Relaxed surfaces of W3NiB3 (Cmcm)

Miller indices refer to the conventional cell with roughly a = 3.2 Å, b = 8.4 Å, c = 10.7 Å. A slab's termination, or an adsorbate's site, needn't be the most stable one. Unless it was free, the lattice is the bulk crystal's, which may come from another functional.

A (113) slab with H added as an adsorbate (48 B, 1 H, 16 Ni and 48 W atoms), relaxed in r2SCAN with the first 71 atoms held:
113
Lattice="8.984 0 0 -1.0935 13.9711 0 0 0 23.9022" pbc="T T F"
Ni 7.778 13.8 6.295
B 6.602 12.194 6.438
B 2.232 12.36 6.549
B 1.105 8.007 6.706
B 5.582 7.979 6.709
B 0.001 9.366 6.763
W 6.72 9.946 6.849
B 4.506 9.358 6.889
W 2.204 9.989 6.866
W 0.003 11.663 7.092
W 4.466 11.674 7.092
B 3.329 13.652 7.062
B 6.749 2.527 7.196
B 2.237 2.55 7.18
Ni 1.085 6.001 7.227
Ni 5.589 5.985 7.25
B 1.161 3.94 7.381
B 5.643 3.907 7.446
W 3.344 4.536 7.377
W 7.832 4.54 7.389
W 3.324 7.433 7.373
W 7.82 7.451 7.366
W 6.642 0.236 7.578
W 2.292 0.281 7.557
W 4.49 1.924 7.856
W -0.025 2.049 7.86
B -0.986 13.706 8.199
Ni 2.281 12.068 8.538
Ni 6.765 12.051 8.492
B 1.002 10.426 8.678
B 5.496 10.392 8.655
B -0.09 6.081 8.912
B 4.404 6.07 8.917
W 1.127 8.081 9.001
W 5.618 8.082 8.991
W 3.372 9.812 9.266
W 7.86 9.811 9.272
B 1.061 0.708 9.453
B 5.568 0.702 9.512
W 2.241 2.696 9.496
W 6.734 2.693 9.512
Ni 0.012 4.119 9.585
Ni 4.517 4.08 9.557
W 2.243 5.502 9.58
W 6.731 5.51 9.624
B 3.422 7.52 9.618
B 7.913 7.526 9.624
W 0.041 12.391 9.819
W 4.534 12.405 9.834
W 7.845 0.145 10.107
W 3.357 0.156 10.123
B 0.087 2.143 10.143
B 4.575 2.116 10.145
B 2.409 11.811 10.503
B 6.886 11.798 10.49
Ni 1.132 10.151 10.704
Ni 5.625 10.152 10.698
B -0.129 8.505 10.912
B 4.349 8.492 10.899
B 3.277 4.216 11.257
B 7.764 4.189 11.26
W 0.006 6.187 11.296
W 4.494 6.175 11.279
W 2.224 7.898 11.568
W 6.717 7.912 11.583
W 1.12 0.821 11.778
W 5.608 0.83 11.822
Ni 7.839 2.213 11.818
Ni 3.334 2.252 11.845
B 3.336 12.783 11.784
B 7.828 12.777 11.778
W 1.115 3.642 11.889
W 5.61 3.638 11.901
B 2.282 5.63 11.89
B 6.788 5.625 11.949
W 3.379 10.491 12.133
W 7.88 10.49 12.127
W 1.139 12.222 12.414
W 5.632 12.221 12.398
B 3.443 0.262 12.47
B 7.94 0.251 12.492
B 1.26 9.908 12.746
B 5.755 9.879 12.723
Ni 4.477 8.238 12.864
Ni -0.008 8.25 12.911
B 7.741 6.598 13.203
W 7.881 4.283 13.543
W 3.362 4.408 13.541
W 1.207 6.096 13.826
W 5.556 6.053 13.848
B 2.202 2.429 13.927
W 0.017 1.797 14.01
W 4.509 1.8 14.047
B 6.689 2.391 13.976
W 7.915 12.847 14.038
W 3.433 12.876 14.042
Ni 2.247 0.337 14.171
Ni 6.775 0.334 14.17
B 1.103 3.804 14.207
B 5.603 3.783 14.198
B 3.426 6.651 14.34
W 2.289 8.626 14.309
W 6.749 8.637 14.308
W 4.553 10.326 14.53
B 2.244 10.937 14.488
W 0.025 10.346 14.553
B 6.759 10.934 14.655
B 1.139 12.282 14.683
B 5.664 12.293 14.697
B 4.52 7.946 14.852
B 0.161 8.1 14.965
H 3.9 0.356 15.133
Ni 7.959 6.502 15.107

A (113) slab with H added as an adsorbate (48 B, 1 H, 16 Ni and 48 W atoms), relaxed in r2SCAN with the first 71 atoms held:
113
Lattice="8.984 0 0 -1.0935 13.9711 0 0 0 23.9022" pbc="T T F"
Ni 7.778 13.8 6.295
B 6.602 12.194 6.438
B 2.232 12.36 6.549
B 1.105 8.007 6.706
B 5.582 7.979 6.709
B 0.001 9.366 6.763
W 6.72 9.946 6.849
B 4.506 9.358 6.889
W 2.204 9.989 6.866
W 0.003 11.663 7.092
W 4.466 11.674 7.092
B 3.329 13.652 7.062
B 6.749 2.527 7.196
B 2.237 2.55 7.18
Ni 1.085 6.001 7.227
Ni 5.589 5.985 7.25
B 1.161 3.94 7.381
B 5.643 3.907 7.446
W 3.344 4.536 7.377
W 7.832 4.54 7.389
W 3.324 7.433 7.373
W 7.82 7.451 7.366
W 6.642 0.236 7.578
W 2.292 0.281 7.557
W 4.49 1.924 7.856
W -0.025 2.049 7.86
B -0.986 13.706 8.199
Ni 2.281 12.068 8.538
Ni 6.765 12.051 8.492
B 1.002 10.426 8.678
B 5.496 10.392 8.655
B -0.09 6.081 8.912
B 4.404 6.07 8.917
W 1.127 8.081 9.001
W 5.618 8.082 8.991
W 3.372 9.812 9.266
W 7.86 9.811 9.272
B 1.061 0.708 9.453
B 5.568 0.702 9.512
W 2.241 2.696 9.496
W 6.734 2.693 9.512
Ni 0.012 4.119 9.585
Ni 4.517 4.08 9.557
W 2.243 5.502 9.58
W 6.731 5.51 9.624
B 3.422 7.52 9.618
B 7.913 7.526 9.624
W 0.041 12.391 9.819
W 4.534 12.405 9.834
W 7.845 0.145 10.107
W 3.357 0.156 10.123
B 0.087 2.143 10.143
B 4.575 2.116 10.145
B 2.409 11.811 10.503
B 6.886 11.798 10.49
Ni 1.132 10.151 10.704
Ni 5.625 10.152 10.698
B -0.129 8.505 10.912
B 4.349 8.492 10.899
B 3.277 4.216 11.257
B 7.764 4.189 11.26
W 0.006 6.187 11.296
W 4.494 6.175 11.279
W 2.224 7.898 11.568
W 6.717 7.912 11.583
W 1.12 0.821 11.778
W 5.608 0.83 11.822
Ni 7.839 2.213 11.818
Ni 3.334 2.252 11.845
B 3.336 12.783 11.784
B 7.828 12.777 11.778
W 1.116 3.638 11.892
W 5.61 3.635 11.906
B 2.288 5.627 11.882
B 6.785 5.624 11.945
W 3.381 10.49 12.134
W 7.883 10.49 12.131
W 1.139 12.22 12.409
W 5.632 12.222 12.401
B 3.447 0.264 12.482
B 7.941 0.253 12.488
B 1.255 9.908 12.746
B 5.746 9.885 12.714
Ni 4.482 8.231 12.864
Ni -0.017 8.235 12.957
B 7.739 6.6 13.192
W 7.873 4.292 13.543
W 3.363 4.408 13.543
W 1.226 6.078 13.805
B 2.208 2.425 13.944
W 5.568 6.055 13.85
W 0.018 1.794 14.014
W 4.506 1.794 14.026
B 6.691 2.394 14.011
W 3.432 12.876 14.029
W 7.921 12.858 14.039
Ni 6.765 0.334 14.171
Ni 2.261 0.35 14.15
B 1.1 3.801 14.207
B 5.612 3.782 14.22
B 3.431 6.651 14.346
W 2.3 8.634 14.3
W 6.728 8.657 14.303
W 4.556 10.318 14.536
W 0.036 10.368 14.547
B 2.248 10.95 14.475
B 6.753 10.947 14.644
B 1.175 12.331 14.689
B 5.65 12.305 14.7
B 4.509 7.952 14.853
Ni 7.958 6.479 15.115
B 0.175 8.119 15.051
H -0.27 7.465 16.113

A (113) slab (48 B, 16 Ni and 48 W atoms), relaxed in r2SCAN with the first 71 atoms held:
112
Lattice="8.984 0 0 -1.0935 13.9711 0 0 0 23.9022" pbc="T T F"
Ni 7.778 13.8 6.295
B 6.602 12.194 6.438
B 2.232 12.36 6.549
B 1.105 8.007 6.706
B 5.582 7.979 6.709
B 0.001 9.366 6.763
W 6.72 9.946 6.849
B 4.506 9.358 6.889
W 2.204 9.989 6.866
W 0.003 11.663 7.092
W 4.466 11.674 7.092
B 3.329 13.652 7.062
B 6.749 2.527 7.196
B 2.237 2.55 7.18
Ni 1.085 6.001 7.227
Ni 5.589 5.985 7.25
B 1.161 3.94 7.381
B 5.643 3.907 7.446
W 3.344 4.536 7.377
W 7.832 4.54 7.389
W 3.324 7.433 7.373
W 7.82 7.451 7.366
W 6.642 0.236 7.578
W 2.292 0.281 7.557
W 4.49 1.924 7.856
W -0.025 2.049 7.86
B -0.986 13.706 8.199
Ni 2.281 12.068 8.538
Ni 6.765 12.051 8.492
B 1.002 10.426 8.678
B 5.496 10.392 8.655
B -0.09 6.081 8.912
B 4.404 6.07 8.917
W 1.127 8.081 9.001
W 5.618 8.082 8.991
W 3.372 9.812 9.266
W 7.86 9.811 9.272
B 1.061 0.708 9.453
B 5.568 0.702 9.512
W 2.241 2.696 9.496
W 6.734 2.693 9.512
Ni 0.012 4.119 9.585
Ni 4.517 4.08 9.557
W 2.243 5.502 9.58
W 6.731 5.51 9.624
B 3.422 7.52 9.618
B 7.913 7.526 9.624
W 0.041 12.391 9.819
W 4.534 12.405 9.834
W 7.845 0.145 10.107
W 3.357 0.156 10.123
B 0.087 2.143 10.143
B 4.575 2.116 10.145
B 2.409 11.811 10.503
B 6.886 11.798 10.49
Ni 1.132 10.151 10.704
Ni 5.625 10.152 10.698
B -0.129 8.505 10.912
B 4.349 8.492 10.899
B 3.277 4.216 11.257
B 7.764 4.189 11.26
W 0.006 6.187 11.296
W 4.494 6.175 11.279
W 2.224 7.898 11.568
W 6.717 7.912 11.583
W 1.12 0.821 11.778
W 5.608 0.83 11.822
Ni 7.839 2.213 11.818
Ni 3.334 2.252 11.845
B 3.336 12.783 11.784
B 7.828 12.777 11.778
W 1.117 3.638 11.892
W 5.609 3.635 11.908
B 2.282 5.629 11.891
B 6.79 5.624 11.95
W 3.384 10.492 12.138
W 7.881 10.493 12.131
W 1.14 12.222 12.411
W 5.633 12.222 12.402
B 3.449 0.262 12.485
B 7.941 0.252 12.491
B 1.262 9.914 12.749
B 5.756 9.879 12.726
Ni 4.478 8.238 12.865
Ni -0.006 8.254 12.911
B 7.742 6.598 13.204
W 7.875 4.283 13.544
W 3.361 4.409 13.548
W 1.209 6.097 13.824
W 5.557 6.051 13.847
W 0.019 1.79 14.014
W 4.506 1.794 14.027
B 2.208 2.424 13.952
B 6.691 2.392 14.02
W 3.434 12.87 14.029
W 7.92 12.852 14.037
Ni 2.262 0.345 14.15
Ni 6.765 0.33 14.174
B 1.102 3.803 14.206
B 5.614 3.78 14.222
B 3.427 6.65 14.343
W 2.292 8.628 14.31
W 6.754 8.64 14.309
W 4.554 10.315 14.539
B 2.25 10.944 14.509
W 0.036 10.356 14.556
B 6.756 10.936 14.643
B 1.177 12.324 14.692
B 5.653 12.296 14.698
B 4.526 7.943 14.854
B 0.156 8.111 14.965
Ni 7.963 6.505 15.107

A (113) slab (48 B, 16 Ni and 48 W atoms), relaxed in HSE06+D4 with the first 71 atoms held:
112
Lattice="8.984 0 0 -1.0935 13.9711 0 0 0 23.9022" pbc="T T F"
Ni 7.778 13.8 6.295
B 6.602 12.194 6.438
B 2.232 12.36 6.549
B 1.105 8.007 6.706
B 5.582 7.979 6.709
B 0.001 9.366 6.763
W 6.72 9.946 6.849
B 4.506 9.358 6.889
W 2.204 9.989 6.866
W 0.003 11.663 7.092
W 4.466 11.674 7.092
B 3.329 13.652 7.062
B 6.749 2.527 7.196
B 2.237 2.55 7.18
Ni 1.085 6.001 7.227
Ni 5.589 5.985 7.25
B 1.161 3.94 7.381
B 5.643 3.907 7.446
W 3.344 4.536 7.377
W 7.832 4.54 7.389
W 3.324 7.433 7.373
W 7.82 7.451 7.366
W 6.642 0.236 7.578
W 2.292 0.281 7.557
W 4.49 1.924 7.856
W -0.025 2.049 7.86
B -0.986 13.706 8.199
Ni 2.281 12.068 8.538
Ni 6.765 12.051 8.492
B 1.002 10.426 8.678
B 5.496 10.392 8.655
B -0.09 6.081 8.912
B 4.404 6.07 8.917
W 1.127 8.081 9.001
W 5.618 8.082 8.991
W 3.372 9.812 9.266
W 7.86 9.811 9.272
B 1.061 0.708 9.453
B 5.568 0.702 9.512
W 2.241 2.696 9.496
W 6.734 2.693 9.512
Ni 0.012 4.119 9.585
Ni 4.517 4.08 9.557
W 2.243 5.502 9.58
W 6.731 5.51 9.624
B 3.422 7.52 9.618
B 7.913 7.526 9.624
W 0.041 12.391 9.819
W 4.534 12.405 9.834
W 7.845 0.145 10.107
W 3.357 0.156 10.123
B 0.087 2.143 10.143
B 4.575 2.116 10.145
B 2.409 11.811 10.503
B 6.886 11.798 10.49
Ni 1.132 10.151 10.704
Ni 5.625 10.152 10.698
B -0.129 8.505 10.912
B 4.349 8.492 10.899
B 3.277 4.216 11.257
B 7.764 4.189 11.26
W 0.006 6.187 11.296
W 4.494 6.175 11.279
W 2.224 7.898 11.568
W 6.717 7.912 11.583
W 1.12 0.821 11.778
W 5.608 0.83 11.822
Ni 7.839 2.213 11.818
Ni 3.334 2.252 11.845
B 3.336 12.783 11.784
B 7.828 12.777 11.778
W 1.121 3.638 11.86
W 5.616 3.634 11.877
B 2.281 5.629 11.867
B 6.789 5.627 11.928
W 3.381 10.498 12.117
W 7.879 10.498 12.109
W 1.135 12.223 12.383
W 5.631 12.226 12.371
B 7.945 0.25 12.473
B 3.452 0.26 12.471
B 1.263 9.916 12.718
B 5.764 9.887 12.698
Ni 4.48 8.251 12.825
Ni -0.008 8.257 12.874
B 7.746 6.597 13.192
W 7.877 4.282 13.512
W 3.362 4.41 13.514
W 5.551 6.048 13.799
W 1.212 6.093 13.779
B 2.201 2.418 13.864
B 6.685 2.385 13.904
W 0.026 1.799 13.976
W 4.51 1.799 13.988
W 7.922 12.847 14.004
W 3.433 12.861 13.997
Ni 2.267 0.343 14.117
Ni 6.771 0.326 14.132
B 1.099 3.812 14.158
B 5.613 3.783 14.173
B 3.426 6.661 14.254
W 2.287 8.626 14.264
W 6.747 8.642 14.26
B 2.242 10.935 14.447
W 4.548 10.316 14.49
W 0.031 10.354 14.509
B 6.75 10.928 14.562
B 1.171 12.316 14.637
B 5.647 12.29 14.642
B 4.53 7.946 14.792
B 0.164 8.115 14.898
Ni 7.97 6.519 15.079

A (113) slab with H added as an adsorbate (48 B, 1 H, 16 Ni and 48 W atoms), relaxed in HSE06+D4 with the first 71 atoms held:
113
Lattice="8.984 0 0 -1.0935 13.9711 0 0 0 23.9022" pbc="T T F"
Ni 7.778 13.8 6.295
B 6.602 12.194 6.438
B 2.232 12.36 6.549
B 1.105 8.007 6.706
B 5.582 7.979 6.709
B 0.001 9.366 6.763
W 6.72 9.946 6.849
B 4.506 9.358 6.889
W 2.204 9.989 6.866
W 0.003 11.663 7.092
W 4.466 11.674 7.092
B 3.329 13.652 7.062
B 6.749 2.527 7.196
B 2.237 2.55 7.18
Ni 1.085 6.001 7.227
Ni 5.589 5.985 7.25
B 1.161 3.94 7.381
B 5.643 3.907 7.446
W 3.344 4.536 7.377
W 7.832 4.54 7.389
W 3.324 7.433 7.373
W 7.82 7.451 7.366
W 6.642 0.236 7.578
W 2.292 0.281 7.557
W 4.49 1.924 7.856
W -0.025 2.049 7.86
B -0.986 13.706 8.199
Ni 2.281 12.068 8.538
Ni 6.765 12.051 8.492
B 1.002 10.426 8.678
B 5.496 10.392 8.655
B -0.09 6.081 8.912
B 4.404 6.07 8.917
W 1.127 8.081 9.001
W 5.618 8.082 8.991
W 3.372 9.812 9.266
W 7.86 9.811 9.272
B 1.061 0.708 9.453
B 5.568 0.702 9.512
W 2.241 2.696 9.496
W 6.734 2.693 9.512
Ni 0.012 4.119 9.585
Ni 4.517 4.08 9.557
W 2.243 5.502 9.58
W 6.731 5.51 9.624
B 3.422 7.52 9.618
B 7.913 7.526 9.624
W 0.041 12.391 9.819
W 4.534 12.405 9.834
W 7.845 0.145 10.107
W 3.357 0.156 10.123
B 0.087 2.143 10.143
B 4.575 2.116 10.145
B 2.409 11.811 10.503
B 6.886 11.798 10.49
Ni 1.132 10.151 10.704
Ni 5.625 10.152 10.698
B -0.129 8.505 10.912
B 4.349 8.492 10.899
B 3.277 4.216 11.257
B 7.764 4.189 11.26
W 0.006 6.187 11.296
W 4.494 6.175 11.279
W 2.224 7.898 11.568
W 6.717 7.912 11.583
W 1.12 0.821 11.778
W 5.608 0.83 11.822
Ni 7.839 2.213 11.818
Ni 3.334 2.252 11.845
B 3.336 12.783 11.784
B 7.828 12.777 11.778
W 1.117 3.644 11.858
W 5.617 3.635 11.867
B 2.281 5.629 11.866
B 6.787 5.627 11.927
W 3.374 10.497 12.111
W 7.877 10.494 12.106
B 3.446 0.26 12.448
W 1.134 12.226 12.387
W 5.629 12.226 12.366
B 7.941 0.251 12.476
B 1.259 9.911 12.715
B 5.761 9.888 12.696
Ni 4.479 8.251 12.824
Ni -0.012 8.252 12.874
B 7.744 6.595 13.193
W 7.882 4.279 13.512
W 3.361 4.407 13.508
B 2.193 2.422 13.85
W 5.547 6.049 13.8
W 1.209 6.091 13.778
B 6.68 2.381 13.868
W 0.022 1.809 13.974
W 4.507 1.805 14.013
W 7.915 12.839 14.004
W 3.43 12.868 14.007
Ni 2.256 0.335 14.146
Ni 6.778 0.331 14.134
B 5.601 3.787 14.143
B 1.1 3.81 14.161
B 3.422 6.662 14.249
W 2.283 8.625 14.262
W 6.74 8.637 14.257
B 2.237 10.928 14.431
W 0.02 10.344 14.506
W 4.545 10.329 14.481
B 6.753 10.924 14.573
B 1.134 12.271 14.631
B 5.656 12.285 14.641
B 4.523 7.947 14.79
B 0.168 8.104 14.897
H 3.864 0.354 15.07
Ni 7.966 6.518 15.079
